Relaxed point defects in Be2GeSiAs4 (I-4)

Each is one defect in a periodic cell, named by the atoms that it adds and removes. Nearby atoms may have rearranged, and its site needn't be the most stable one. Unless it was free, the lattice is the bulk crystal's, which may come from another functional.

Al in place of one Be atom (AlAs24Be11Ge6Si6, charge +1), loosely relaxed in r2SCAN:
48
Lattice="2.684 -8.0519 -5.372 2.684 8.0519 -5.372 8.0519 -2.684 5.372" pbc="T T T"
Be 5.364 -2.694 -8.07
Si 8.066 -0.024 -8.048
As 3.994 -3.909 -6.746
As 6.732 -1.474 -6.742
As 3.911 1.374 -6.654
Ge 5.401 -5.346 -5.407
Be 2.705 -2.66 -5.416
Be 8.052 -2.696 -5.389
Ge 10.699 -0.022 -5.402
Be 8.081 2.659 -5.35
Ge 5.391 -0.028 -5.341
Ge 5.348 5.401 -5.328
As 3.981 -6.833 -4.105
As 6.833 -3.991 -3.997
As 12.194 -3.998 -4.005
As 3.908 -1.388 -3.993
As 9.262 -1.382 -4.007
As 6.834 1.379 -3.995
As 3.905 3.98 -4
Al 2.688 -5.372 -2.688
Be 8.049 -5.384 -2.698
Si 5.4 -2.655 -2.688
Si 10.704 -2.716 -2.71
Be 2.693 0.003 -2.693
Be 8.064 0.003 -2.691
Si 5.376 2.687 -2.686
Si 10.708 2.708 -2.674
As 9.413 -9.513 -1.372
As 6.669 -6.59 -1.378
As 9.403 -4.154 -1.374
As 1.32 -1.225 -1.378
As 6.7 -1.204 -1.361
As 4.068 1.223 -1.378
As 9.419 1.226 -1.364
As 6.686 4.145 -1.367
As 4.137 -4.061 -1.27
Ge 8.055 -2.678 0.003
Be 5.37 0 -0.012
Be 10.702 0.011 0.019
Ge 8.044 2.683 0.002
Be 10.707 5.331 -0.047
As 9.431 -6.594 1.28
As 6.586 -4.052 1.373
As 4.162 -1.303 1.384
As 9.503 -1.306 1.387
As 6.586 1.302 1.365
Be 5.368 -2.692 2.68
Si 8.04 0.002 2.685

Al in place of one Be atom (AlAs24Be11Ge6Si6, charge +1), relaxed in HSE06:
48
Lattice="2.684 -8.0519 -5.372 2.684 8.0519 -5.372 8.0519 -2.684 5.372" pbc="T T T"
Be 5.364 -2.691 -8.069
Si 8.074 -0.027 -8.045
As 3.994 -3.906 -6.748
As 6.734 -1.475 -6.741
As 3.898 1.362 -6.641
Ge 5.403 -5.343 -5.41
Be 8.053 -2.694 -5.389
Ge 10.697 -0.026 -5.406
Ge 5.393 -0.032 -5.339
Be 8.085 2.659 -5.347
Ge 5.344 5.406 -5.326
As 3.992 -6.844 -4.114
As 6.839 -3.993 -3.999
As 12.195 -4.003 -4.009
As 3.905 -1.386 -3.993
As 9.258 -1.381 -4.006
As 6.837 1.378 -3.995
As 3.902 3.982 -3.996
Al 2.687 -5.371 -2.687
Be 8.05 -5.384 -2.698
Si 5.405 -2.652 -2.692
Si 10.703 -2.719 -2.715
Be 2.691 0.003 -2.693
Be 8.063 0.004 -2.69
Si 5.377 2.686 -2.687
Si 10.707 2.707 -2.672
Be 8.05 5.36 -2.691
As 9.413 -9.516 -1.374
As 6.673 -6.588 -1.375
As 9.401 -4.153 -1.375
As 1.32 -1.224 -1.38
As 6.701 -1.201 -1.36
As 4.066 1.221 -1.378
As 9.416 1.225 -1.361
As 6.684 4.146 -1.366
As 4.147 -4.048 -1.257
Be 10.705 5.328 -0.05
Be 10.758 -5.339 -0.048
Ge 8.052 -2.68 0.002
Be 5.371 0.002 -0.014
Be 10.699 0.014 0.023
Ge 8.041 2.681 0
As 9.421 -6.585 1.266
As 6.585 -4.05 1.376
As 4.167 -1.304 1.38
As 9.504 -1.309 1.385
As 6.583 1.301 1.367
Si 8.042 0.001 2.685

Al in place of one Be atom (AlAs24Be11Ge6Si6, atomic moments summing to 0.3 μB), loosely relaxed in HSE06:
48
Lattice="2.684 -8.0519 -5.372 2.684 8.0519 -5.372 8.0519 -2.684 5.372" pbc="T T T"
Be 5.363 -2.696 -8.067
Al 5.369 2.681 -8.057
Si 8.07 -0.023 -8.049
As 3.987 -3.9 -6.748
As 6.738 -1.487 -6.747
As 3.898 1.379 -6.651
Ge 5.401 -5.348 -5.403
Be 2.708 -2.658 -5.416
Be 8.051 -2.694 -5.391
Ge 10.698 -0.024 -5.402
Be 8.084 2.661 -5.351
Ge 5.391 -0.032 -5.34
Ge 5.35 5.402 -5.329
As 3.967 -6.843 -4.101
As 6.853 -3.988 -3.996
As 12.208 -3.997 -4.004
As 3.89 -1.392 -3.987
As 9.243 -1.386 -4.003
As 6.85 1.383 -3.997
As 3.891 3.977 -3.995
Be 8.05 -5.383 -2.693
Si 5.403 -2.656 -2.694
Si 10.704 -2.714 -2.715
Be 2.69 0.005 -2.69
Be 8.06 0.003 -2.69
Si 5.379 2.687 -2.69
Si 10.714 2.71 -2.676
Be 8.051 5.361 -2.69
As 9.419 -9.525 -1.376
As 6.663 -6.577 -1.379
As 9.412 -4.165 -1.376
As 1.312 -1.21 -1.377
As 6.692 -1.193 -1.364
As 4.075 1.212 -1.38
As 9.424 1.216 -1.37
As 6.679 4.155 -1.368
As 4.15 -4.068 -1.269
Ge 8.054 -2.68 0.003
Be 5.37 0.002 -0.013
Be 10.702 0.016 0.017
Ge 8.043 2.679 0.003
Be 10.703 5.332 -0.046
As 9.442 -6.586 1.276
As 6.571 -4.057 1.38
As 4.178 -1.298 1.385
As 9.519 -1.301 1.385
As 6.57 1.298 1.372
Si 8.042 -0.001 2.681

S in place of one Ge atom (As24Be12Ge5SSi6), relaxed in r2SCAN:
48
Lattice="2.684 -8.0519 -5.372 2.684 8.0519 -5.372 8.0519 -2.684 5.372" pbc="T T T"
Be 5.366 -2.68 -8.064
Si 8.055 -0.009 -8.049
As 6.83 -1.551 -6.788
As 3.913 1.577 -6.773
As 3.992 -3.89 -6.728
Be 8.052 -2.692 -5.356
Be 13.409 -2.679 -5.371
Ge 10.716 0.006 -5.359
Ge 5.363 5.371 -5.361
Ge 5.354 -5.352 -5.345
S 5.339 0.019 -5.344
As 3.898 -6.753 -3.99
As 6.828 -3.981 -3.981
As 12.195 -3.973 -3.981
As 9.245 -1.378 -4.005
As 3.888 3.986 -4.004
As 3.843 -1.401 -3.929
As 6.866 1.43 -3.935
Be 2.687 -5.36 -2.696
Be 8.053 -5.361 -2.676
Si 5.364 -2.675 -2.669
Si 10.726 -2.653 -2.674
Be 2.673 0.027 -2.662
Be 8.038 -0.017 -2.683
Si 5.341 2.696 -2.673
Si 10.73 2.686 -2.683
As 9.407 -9.504 -1.352
As 6.676 -6.582 -1.362
As 4.047 -4.145 -1.362
As 9.416 -4.127 -1.355
As 1.301 -1.226 -1.355
As 6.67 -1.215 -1.352
As 9.41 1.229 -1.369
As 6.666 4.162 -1.373
As 4.042 1.237 -1.338
Be 5.36 -5.369 -0.011
Be 10.733 -5.352 -0.016
Ge 8.047 -2.669 0.022
Be 5.369 0.014 -0.002
Be 10.704 0.007 0.016
Ge 8.043 2.703 0.003
As 9.507 -6.66 1.37
As 6.577 -4.058 1.381
As 4.153 -1.298 1.364
As 9.502 -1.284 1.396
As 6.582 1.321 1.377
Be 5.36 -2.674 2.682
Si 8.034 0.019 2.703

S in place of one Ge atom (As24Be12Ge5SSi6, charge +1, atomic moments summing to 0.5 μB), relaxed in r2SCAN:
48
Lattice="2.684 -8.0519 -5.372 2.684 8.0519 -5.372 8.0519 -2.684 5.372" pbc="T T T"
Be 5.348 -2.69 -8.07
As 6.801 -1.526 -6.777
As 3.952 1.525 -6.769
As 4 -3.91 -6.738
Ge 5.366 -5.362 -5.364
Be 8.063 -2.705 -5.355
S 5.355 0.004 -5.362
As 3.91 -6.757 -4.01
As 6.832 -3.995 -3.993
As 12.207 -3.989 -4.006
As 3.865 -1.408 -3.957
As 9.28 -1.383 -4.008
As 6.865 1.409 -3.962
As 3.901 3.993 -4.01
Si 5.382 -8.048 -2.697
Be 2.718 -5.378 -2.701
Be 8.06 -5.375 -2.692
Si 5.393 -2.685 -2.67
Si 10.732 -2.7 -2.69
Be 2.682 0.03 -2.684
Be 8.05 -0.04 -2.69
Si 5.336 2.687 -2.678
Si 10.735 2.676 -2.686
As 9.421 -9.521 -1.368
As 6.688 -6.594 -1.369
As 9.418 -4.151 -1.361
As 4.054 -4.144 -1.373
As 1.321 -1.237 -1.376
As 4.047 1.224 -1.351
As 9.407 1.224 -1.379
As 6.683 4.139 -1.385
As 6.681 -1.221 -1.349
Ge 8.056 -8.058 -0.006
Be 5.373 -5.377 -0.036
Be 10.743 -5.378 -0.029
Ge 2.69 -2.684 0
Ge 8.049 -2.691 0.006
Be 5.367 0.004 -0.004
Be 10.707 -0.006 0.016
Ge 8.045 2.686 0.007
As 9.512 -6.684 1.381
As 6.585 -4.076 1.374
As 4.154 -1.318 1.37
As 9.494 -1.303 1.382
As 6.586 1.306 1.369
Be 5.373 -2.692 2.677
Si 8.039 0.007 2.693
Be 8.059 -2.687 5.352

S in place of one Ge atom (As64Be32Ge15SSi16, charge +2), relaxed in r2SCAN:
128
Lattice="10.7359 10.7359 0 -10.7359 10.7359 0 0 10.7359 10.7441" pbc="T T T"
Be -5.365 5.371 -0.001
Be 0.022 5.359 0.007
Ge -2.677 8.037 0.016
Ge 2.689 8.031 0.003
Be 0 10.743 0.011
Ge -2.696 13.427 0.003
Ge 2.673 13.405 0.013
Be -0.016 16.125 0.008
As -1.226 20.163 1.339
As -1.236 4.029 1.372
As -4.149 6.665 1.381
As 1.214 6.676 1.379
As -6.584 9.407 1.352
As -1.222 9.426 1.365
As 4.137 9.425 1.357
As -9.509 12.045 1.355
As -4.143 12.046 1.378
As 1.211 12.04 1.387
As 6.58 12.049 1.372
As -6.584 14.797 1.357
As -1.224 14.794 1.36
As 4.144 14.791 1.356
As -4.156 17.416 1.38
As 1.233 17.428 1.388
Si 2.697 5.377 2.674
Be -5.357 8.06 2.687
Be 0.002 8.063 2.688
Be 5.363 8.065 2.68
Si -2.68 10.736 2.689
Si 2.679 10.728 2.689
Si 8.036 10.704 2.665
Si -8.028 10.767 2.659
Be -10.674 13.43 2.681
Be -5.36 13.436 2.676
Be -0.006 13.431 2.688
Be 5.361 13.423 2.685
Si -2.694 16.096 2.678
Si 2.683 16.094 2.691
Si 8.06 16.099 2.693
Be -0.054 18.798 2.681
As -1.37 6.829 4.007
As -3.985 9.265 3.997
As 1.373 9.268 4.003
As -6.724 12.196 4.004
As -1.37 12.194 4.008
As 3.991 12.195 4.004
As -3.988 14.63 4
As 1.376 14.632 4.002
As 6.75 14.623 3.988
As -9.349 14.66 3.996
As -1.376 17.545 4.005
As -6.741 17.573 4.005
As 4.002 17.562 3.995
As -4.001 20.007 4.006
As 1.405 19.972 3.967
As -1.391 22.971 3.982
Be -8.047 13.436 5.326
Be -2.686 18.783 5.334
Ge 0.002 5.37 5.373
Be -2.678 8.062 5.372
Be 2.682 8.063 5.37
Ge -5.356 10.72 5.367
Ge -0.002 10.725 5.371
Ge 5.352 10.728 5.372
Be -2.68 13.425 5.37
Be 2.685 13.425 5.372
Ge -5.374 16.09 5.351
Ge -0.007 16.077 5.371
Ge 5.369 16.089 5.389
Be 2.698 18.79 5.409
S 0.001 21.441 5.369
Be -2.69 24.166 5.418
As -1.468 9.362 6.747
As -3.907 12.106 6.725
As 1.461 12.105 6.725
As -9.275 17.482 6.731
As -3.909 17.469 6.74
As 1.455 17.466 6.724
As 6.834 17.479 6.728
As -3.932 22.852 6.734
As -6.847 14.723 6.765
As -1.468 14.72 6.753
As 3.892 14.727 6.752
As -6.839 20.095 6.751
As -1.51 20.071 6.785
As 3.919 20.09 6.75
As 1.495 22.872 6.752
As -1.469 25.48 6.752
Si -0.004 8.052 8.052
Be -2.685 10.744 8.054
Be 2.683 10.751 8.055
Si 0.005 13.411 8.053
Si 5.358 13.431 8.068
Be -8.059 16.123 8.056
Be -2.685 16.102 8.057
Be 2.684 16.113 8.062
Be 8.048 16.126 8.065
Si -5.374 18.782 8.05
Si 0.026 18.763 8.081
Si 5.376 18.776 8.064
Be 2.679 21.429 8.06
Be -2.689 21.542 8.063
Si 5.368 24.142 8.052
Si -0.035 24.172 8.079
As -1.303 11.948 9.365
As -4.062 14.874 9.377
As 1.314 14.873 9.375
As -6.671 17.315 9.374
As -1.322 17.308 9.381
As 4.06 17.318 9.37
As -9.425 20.25 9.369
As -4.038 20.226 9.367
As 1.308 20.242 9.394
As 6.679 20.251 9.375
As -6.674 22.688 9.371
As -1.31 22.694 9.394
As 4.036 22.696 9.36
As -4.058 25.626 9.376
As 1.323 25.618 9.381
As -1.307 28.064 9.374
Be 0.005 10.744 10.73
Be 5.37 16.119 10.743
Ge -8.054 18.783 10.727
Ge 8.038 18.773 10.738
Be -5.351 21.501 10.735
Be 5.355 21.464 10.734
Ge 8.05 24.132 10.729
Ge -8.037 24.158 10.736

S in place of one Ge atom (As24Be12Ge5SSi6, charge +2), relaxed in HSE06:
48
Lattice="2.684 -8.0519 -5.372 2.684 8.0519 -5.372 8.0519 -2.684 5.372" pbc="T T T"
Be 5.31 -2.682 -8.058
As 6.748 -1.475 -6.751
As 3.989 -3.921 -6.737
As 3.994 1.474 -6.745
Ge 5.367 -5.36 -5.371
S 5.363 -0.002 -5.368
Be 8.059 -2.69 -5.34
As 3.905 -6.751 -4.023
As 6.841 -4.003 -4.002
As 12.212 -3.995 -4.031
As 3.88 -1.391 -3.982
As 9.304 -1.374 -3.991
As 6.846 1.391 -3.995
As 3.898 4.017 -3.996
Si 5.387 -8.012 -2.705
Be 2.747 -5.386 -2.688
Be 8.06 -5.374 -2.69
Si 5.418 -2.688 -2.677
Si 10.734 -2.74 -2.698
Be 8.048 -0.052 -2.687
Be 2.685 0.05 -2.692
Si 5.325 2.695 -2.668
As 9.425 -9.521 -1.375
As 6.699 -6.591 -1.36
As 4.05 -4.123 -1.374
As 1.333 -1.231 -1.391
As 9.405 1.224 -1.388
As 6.687 4.146 -1.382
As 9.41 -4.158 -1.349
As 6.676 -1.22 -1.337
As 4.049 1.22 -1.347
Be 5.372 -5.371 -0.058
Ge 8.074 -8.058 -0.009
Be 10.745 -5.387 -0.033
Ge 2.682 -2.673 0
Ge 8.037 -2.701 0.01
Be 5.361 0.004 0.006
Be 10.708 -0.005 0.025
Ge 8.036 2.674 0.012
As 9.522 -6.7 1.403
As 6.57 -4.089 1.38
As 4.142 -1.326 1.385
As 9.491 -1.312 1.371
As 6.575 1.308 1.374
Si 8.055 -5.375 2.683
Be 5.375 -2.692 2.681
Si 8.037 0.002 2.678
Be 8.065 -2.681 5.335

S in place of one Ge atom (As24Be12Ge5SSi6, charge +1, atomic moments summing to 0.5 μB), relaxed in HSE06:
48
Lattice="2.684 -8.0519 -5.372 2.684 8.0519 -5.372 8.0519 -2.684 5.372" pbc="T T T"
Be 5.344 -2.685 -8.065
As 6.801 -1.53 -6.771
As 3.953 1.525 -6.754
As 3.997 -3.91 -6.738
Ge 5.362 -5.362 -5.363
Be 8.068 -2.7 -5.352
S 5.354 0.005 -5.356
As 3.905 -6.759 -4.008
As 6.838 -3.998 -3.997
As 12.208 -3.993 -4.014
As 3.878 -1.39 -3.971
As 9.282 -1.38 -4.001
As 6.85 1.395 -3.977
As 3.896 3.998 -4.003
Si 5.382 -8.047 -2.694
Be 2.718 -5.381 -2.695
Be 8.06 -5.375 -2.689
Si 5.399 -2.682 -2.679
Si 10.741 -2.702 -2.687
Be 2.687 0.032 -2.686
Be 8.043 -0.041 -2.693
Si 5.334 2.682 -2.678
Si 10.738 2.675 -2.689
As 9.42 -9.52 -1.366
As 6.689 -6.593 -1.366
As 4.052 -4.138 -1.377
As 9.419 -4.149 -1.358
As 1.325 -1.233 -1.38
As 9.409 1.216 -1.385
As 6.678 4.145 -1.388
As 6.68 -1.22 -1.346
As 4.045 1.221 -1.345
Ge 8.059 -8.054 -0.004
Be 5.365 -5.378 -0.041
Be 10.746 -5.373 -0.03
Ge 2.685 -2.683 0
Ge 8.044 -2.695 0.007
Be 5.369 0.002 -0.001
Be 10.707 -0.002 0.02
Ge 8.042 2.681 -0.002
As 9.524 -6.683 1.383
As 6.575 -4.083 1.375
As 4.153 -1.319 1.37
As 9.498 -1.308 1.378
As 6.585 1.306 1.372
Be 5.373 -2.69 2.677
Si 8.042 0.003 2.689
Be 8.06 -2.688 5.348

S in place of one Ge atom (As24Be12Ge5SSi6), relaxed in HSE06:
48
Lattice="2.684 -8.0519 -5.372 2.684 8.0519 -5.372 8.0519 -2.684 5.372" pbc="T T T"
Be 5.364 -2.674 -8.06
Si 8.051 -0.009 -8.046
As 6.826 -1.553 -6.775
As 3.916 1.575 -6.758
As 3.993 -3.889 -6.729
Be 8.055 -2.688 -5.35
Be 13.41 -2.68 -5.376
Ge 10.716 0.01 -5.358
Be 8.038 2.682 -5.386
Ge 5.364 5.369 -5.361
Ge 5.351 -5.352 -5.347
S 5.343 0.014 -5.344
As 3.894 -6.753 -3.991
As 6.827 -3.983 -3.983
As 12.195 -3.978 -3.989
As 9.247 -1.375 -3.997
As 3.886 3.991 -3.997
As 3.858 -1.386 -3.949
As 6.857 1.419 -3.948
Be 2.683 -5.364 -2.691
Be 8.053 -5.361 -2.677
Si 5.369 -2.669 -2.673
Si 10.734 -2.656 -2.671
Be 2.68 0.025 -2.668
Be 8.031 -0.015 -2.684
Si 5.34 2.689 -2.674
Si 10.731 2.686 -2.68
As 9.407 -9.503 -1.351
As 6.674 -6.58 -1.362
As 4.047 -4.143 -1.368
As 9.415 -4.128 -1.355
As 1.308 -1.224 -1.358
As 9.411 1.22 -1.371
As 6.657 4.167 -1.377
As 6.67 -1.211 -1.346
As 4.039 1.234 -1.335
Be 10.736 -5.349 -0.018
Ge 8.044 -2.672 0.022
Be 5.367 0.014 0.002
Be 10.707 0.01 0.022
Ge 8.041 2.703 -0.009
As 9.514 -6.659 1.372
As 6.571 -4.063 1.383
As 4.152 -1.299 1.368
As 9.505 -1.288 1.395
As 6.584 1.323 1.376
Be 5.361 -2.674 2.684
Si 8.036 0.019 2.702

P in place of one Si atom (As64Be32Ge16PSi15, charge +1), relaxed in r2SCAN:
128
Lattice="10.7359 10.7359 0 -10.7359 10.7359 0 0 10.7359 10.7441" pbc="T T T"
Be 5.367 5.379 0.002
Ge -2.683 8.041 0
Ge 2.688 8.043 0.002
Ge 8.045 8.048 0.004
Be 5.374 10.744 0.001
Ge -8.051 13.415 0.002
Ge -2.698 13.438 0.014
Ge 2.689 13.387 0.01
Ge 8.052 13.413 0
Be -0.031 16.113 0
As -1.226 9.439 1.349
As -1.219 4.058 1.355
As -4.151 6.673 1.378
As 1.219 6.68 1.375
As -6.592 9.423 1.359
As 4.147 9.428 1.358
As -9.519 12.044 1.372
As -4.151 12.037 1.377
As 1.218 12.041 1.389
As 6.588 12.045 1.378
As -6.592 14.798 1.362
As -1.226 14.799 1.371
As 4.144 14.796 1.356
As -4.154 17.414 1.378
As 1.223 17.399 1.368
As -1.224 20.162 1.358
Be 0.002 2.694 2.678
Si -2.681 5.36 2.682
Si 2.688 5.376 2.683
Be -5.367 8.061 2.684
Be 0.005 8.069 2.68
Be 5.369 8.066 2.685
Si -8.056 10.734 2.682
Si -2.68 10.738 2.692
Si 2.691 10.731 2.691
Si 8.05 10.73 2.683
Be -5.373 13.437 2.688
Be -0.001 13.431 2.69
Be 5.375 13.428 2.689
Si -2.692 16.108 2.692
Si 2.683 16.095 2.69
Be -0.006 18.792 2.68
As -1.375 6.827 4.006
As -3.991 9.269 4.001
As 1.376 9.272 4.001
As -6.747 12.187 4.015
As -1.369 12.199 4.011
As 4.002 12.196 4.006
As -9.356 14.639 3.99
As -3.995 14.638 4.003
As 1.374 14.634 4.005
As 6.756 14.64 4.015
As -6.737 17.569 4.005
As -1.371 17.562 4.006
As 3.998 17.564 4.004
As -3.992 20.006 4.002
As 1.382 20.002 4.001
As -1.371 22.933 3.996
Be -2.679 8.062 5.371
Be 2.688 8.065 5.366
Ge 0 10.727 5.373
Be -2.683 13.43 5.372
Be 2.689 13.426 5.37
Be -8.045 13.46 5.366
Ge -10.709 16.108 5.359
Ge -5.364 16.105 5.367
Ge -0.001 16.094 5.373
Ge 5.365 16.094 5.374
Be -2.682 18.795 5.366
Be 2.686 18.791 5.373
Ge -5.372 21.458 5.371
Ge -0.023 21.454 5.359
Ge 5.373 21.463 5.377
Be -2.679 24.134 5.372
As -3.902 12.109 6.733
As 1.46 12.114 6.728
As -6.825 14.734 6.745
As -1.464 14.725 6.748
As -9.273 17.489 6.732
As -3.904 17.482 6.73
As 1.461 17.476 6.734
As 6.834 17.474 6.726
As -6.836 20.095 6.75
As 3.903 20.094 6.746
As -3.914 22.842 6.733
As 1.458 22.85 6.724
As -1.451 25.46 6.749
As -1.466 9.361 6.75
As 3.899 14.728 6.751
As -1.467 20.09 6.752
Be -8.047 16.118 8.032
Be -2.688 21.479 8.037
Si -0.002 8.056 8.061
Be -2.679 10.747 8.061
Be 2.683 10.751 8.052
Si -5.364 13.419 8.054
Si 0.002 13.419 8.059
Si 5.362 13.415 8.057
Be -2.683 16.112 8.052
Be 2.683 16.114 8.061
Si -5.367 18.785 8.054
Si 0 18.78 8.062
Si 5.371 18.783 8.064
Be 2.69 21.478 8.076
P 0.002 24.148 8.062
Be -2.685 26.853 8.078
As -1.306 11.956 9.376
As -4.053 14.879 9.375
As 1.314 14.879 9.38
As -6.679 17.318 9.377
As -1.31 17.318 9.373
As 4.061 17.321 9.375
As -4.054 20.248 9.384
As 1.319 20.242 9.375
As 6.681 20.25 9.378
As -9.42 20.252 9.375
As -6.679 22.69 9.375
As -1.309 22.699 9.379
As 4.067 22.689 9.372
As -4.063 25.618 9.376
As 1.309 25.613 9.378
As -1.315 28.066 9.374
Be 0.001 10.743 10.74
Be -5.363 16.109 10.739
Be 0.005 16.114 10.741
Be -5.371 21.48 10.741
Be 0.035 21.481 10.741
Ge 2.68 29.516 10.74

P in place of one Si atom (As64Be32Ge16PSi15, atomic moments summing to 0.5 μB), relaxed in r2SCAN:
128
Lattice="10.7359 10.7359 0 -10.7359 10.7359 0 0 10.7359 10.7441" pbc="T T T"
Be -5.358 5.378 0.002
Be 5.365 5.377 0.001
Ge 2.688 8.039 0.005
Be 5.38 10.742 0.002
Ge -8.052 13.413 0.001
Ge 2.715 13.412 0.041
Ge 8.051 13.415 0.003
As -1.216 9.449 1.348
As -1.221 4.062 1.358
As -4.147 6.687 1.37
As 1.218 6.677 1.379
As -6.591 9.432 1.358
As 4.151 9.425 1.36
As -9.521 12.043 1.371
As -4.142 12.047 1.367
As 1.229 12.044 1.388
As 6.588 12.043 1.38
As -6.595 14.798 1.365
As -1.219 14.797 1.361
As 4.183 14.802 1.389
As -4.152 17.409 1.375
As 1.226 17.406 1.373
As -1.222 20.156 1.355
Be -0.001 2.695 2.682
Si -2.685 5.371 2.68
Be -5.367 8.068 2.684
Be 0.003 8.075 2.677
Be 5.369 8.06 2.685
Si -2.68 10.743 2.687
Si 2.69 10.728 2.69
Be -5.367 13.435 2.683
Be 0.005 13.433 2.686
Be 5.373 13.428 2.692
Si -8.058 16.102 2.695
Si -2.688 16.101 2.685
Si 2.696 16.103 2.694
Be 0 18.796 2.682
Si -2.684 21.463 2.684
Si 2.679 21.473 2.685
As -1.372 6.838 3.996
As -3.993 9.278 4.001
As 1.378 9.266 4.004
As -6.745 12.196 4.01
As -1.367 12.201 4.01
As 4.001 12.19 4.007
As -9.372 14.639 4.007
As -3.995 14.638 4.003
As 1.38 14.638 4.003
As 6.735 14.646 3.989
As -6.739 17.564 4.009
As -1.371 17.561 4.002
As 3.999 17.575 4.012
As -3.995 20.002 4.002
As 1.371 20.01 4.003
As -1.375 22.931 3.996
Be 8.021 13.412 5.331
Be -2.678 8.068 5.365
Ge 0 10.727 5.371
Be -8.055 13.445 5.374
Be -2.684 13.429 5.372
Be 2.691 13.427 5.368
Ge -5.369 16.097 5.374
Ge 0.001 16.096 5.37
Ge 5.369 16.101 5.373
Ge 10.705 16.09 5.372
Be -8.06 18.782 5.377
Be -2.682 18.794 5.366
Be 2.681 18.803 5.373
Ge -5.376 21.455 5.375
Ge -0.01 21.47 5.376
Ge 5.363 21.467 5.379
As -1.463 9.358 6.75
As -3.904 12.109 6.735
As 1.462 12.113 6.728
As -1.464 14.727 6.747
As 3.903 14.729 6.747
As -9.288 17.46 6.737
As -3.907 17.482 6.731
As 1.461 17.48 6.733
As 6.831 17.492 6.726
As -6.842 20.084 6.749
As -1.467 20.089 6.746
As -3.909 22.843 6.722
As 1.487 22.823 6.736
As -1.591 25.493 6.677
As -6.834 14.729 6.753
As 3.889 20.104 6.754
Be -2.676 21.491 8.037
P -0.002 24.18 8.034
Be -2.681 10.745 8.06
Be 2.685 10.748 8.053
Si 0.002 13.418 8.059
Si 5.368 13.417 8.053
Be -8.05 16.11 8.06
Be -2.684 16.115 8.054
Be 2.687 16.116 8.058
Be 8.03 16.131 8.058
Si -5.367 18.788 8.061
Si -0.001 18.784 8.061
Si 5.365 18.792 8.053
Be 2.69 21.481 8.085
Si 5.368 24.151 8.061
Si 0 29.517 8.062
As -1.309 11.956 9.375
As -4.054 14.88 9.377
As 1.315 14.881 9.378
As -6.676 17.32 9.38
As -1.31 17.32 9.374
As 4.063 17.324 9.373
As -9.422 20.25 9.375
As 1.32 20.239 9.381
As 6.686 20.242 9.379
As -4.046 20.259 9.375
As -6.676 22.691 9.371
As -1.292 22.692 9.36
As 4.069 22.692 9.389
As -4.063 25.621 9.375
As 1.36 25.595 9.422
As -1.305 28.045 9.371
Be 0 10.742 10.74
Be 0.004 16.115 10.742
Ge -2.676 18.791 10.743
Be -5.364 21.485 10.739
Be 0.033 21.498 10.734
Ge -2.678 24.165 10.733
Be 0.006 26.84 10.742
Ge -2.682 29.506 10.742
Ge 2.683 29.519 10.742

P in place of one Si atom (As24Be12Ge6PSi5, atomic moments summing to 0.4 μB), loosely relaxed in HSE06:
48
Lattice="2.684 -8.0519 -5.372 2.684 8.0519 -5.372 8.0519 -2.684 5.372" pbc="T T T"
Si 8.05 -0.003 -8.059
Be 5.353 -2.676 -8.045
As 3.991 -3.901 -6.735
As 6.731 -1.464 -6.729
As 3.992 1.466 -6.743
Ge 5.367 -5.354 -5.364
Be 8.03 -2.694 -5.385
Ge 5.361 0.01 -5.364
Ge 10.728 -0.006 -5.367
Be 2.691 2.663 -5.382
Ge 5.371 5.365 -5.367
As 3.897 -6.754 -4.009
As 6.842 -3.992 -3.992
As 12.206 -3.994 -4.018
As 3.895 -1.384 -4.005
As 9.256 -1.39 -4.011
As 6.881 1.356 -3.995
As 3.862 4.015 -4.003
Be 2.682 -5.371 -2.696
Be 8.058 -5.372 -2.68
Si 5.369 -2.684 -2.689
Si 10.738 -2.688 -2.705
Be 2.69 -0.005 -2.704
Be 8.058 -0.026 -2.666
P 5.379 2.687 -2.701
Si 10.737 2.679 -2.683
As 9.422 -9.522 -1.361
As 6.673 -6.59 -1.36
As 4.054 -4.152 -1.37
As 9.431 -4.148 -1.367
As 1.316 -1.22 -1.359
As 6.679 -1.226 -1.358
As 4.052 1.215 -1.36
As 9.435 1.204 -1.36
As 6.691 4.174 -1.359
Be 5.366 -5.359 -0.013
Be 10.731 -5.372 -0.012
Ge 8.057 -2.692 0.005
Be 5.389 0.007 -0.013
Ge 8.049 2.665 -0.004
As 9.517 -6.676 1.367
As 6.583 -4.07 1.369
As 4.154 -1.298 1.359
As 9.524 -1.313 1.371
As 6.578 1.297 1.379
Be 5.381 -2.684 2.661
Si 8.053 -0.003 2.686
Be 8.053 -2.692 5.357

P in place of one Si atom (As24Be12Ge6PSi5, charge -1), loosely relaxed in HSE06:
48
Lattice="2.684 -8.0519 -5.372 2.684 8.0519 -5.372 8.0519 -2.684 5.372" pbc="T T T"
Si 8.051 -0.005 -8.059
Be 5.354 -2.665 -8.044
As 3.992 -3.884 -6.735
As 6.736 -1.474 -6.723
As 3.985 1.474 -6.744
Ge 5.377 -5.363 -5.376
Be 8.037 -2.694 -5.383
Ge 5.374 0.02 -5.358
Ge 10.727 -0.008 -5.365
Be 2.692 2.67 -5.384
Ge 5.358 5.358 -5.357
As 3.892 -6.756 -4.012
As 6.846 -3.987 -3.991
As 12.221 -3.992 -4.021
As 3.89 -1.388 -4.003
As 9.241 -1.388 -4.003
As 6.915 1.35 -3.991
As 3.822 4.028 -4.004
Be 2.679 -5.374 -2.696
Be 8.064 -5.374 -2.686
Si 5.368 -2.685 -2.68
Si 10.74 -2.687 -2.716
Be 2.683 -0.013 -2.703
Be 8.054 -0.027 -2.665
P 5.382 2.691 -2.705
Si 10.732 2.67 -2.678
As 9.429 -9.527 -1.364
As 6.676 -6.583 -1.367
As 4.052 -4.166 -1.366
As 9.436 -4.154 -1.374
As 1.311 -1.219 -1.359
As 6.677 -1.217 -1.356
As 4.044 1.188 -1.365
As 9.43 1.188 -1.36
As 6.702 4.21 -1.358
Be 5.366 -5.37 -0.016
Be 10.731 -5.367 -0.013
Ge 8.058 -2.697 0.009
Be 5.38 0.01 -0.015
Ge 8.04 2.674 -0.011
As 9.525 -6.671 1.367
As 6.571 -4.081 1.372
As 4.162 -1.297 1.358
As 9.535 -1.308 1.371
As 6.569 1.289 1.378
Be 5.386 -2.682 2.662
Si 8.057 0.005 2.69
Be 8.055 -2.693 5.356
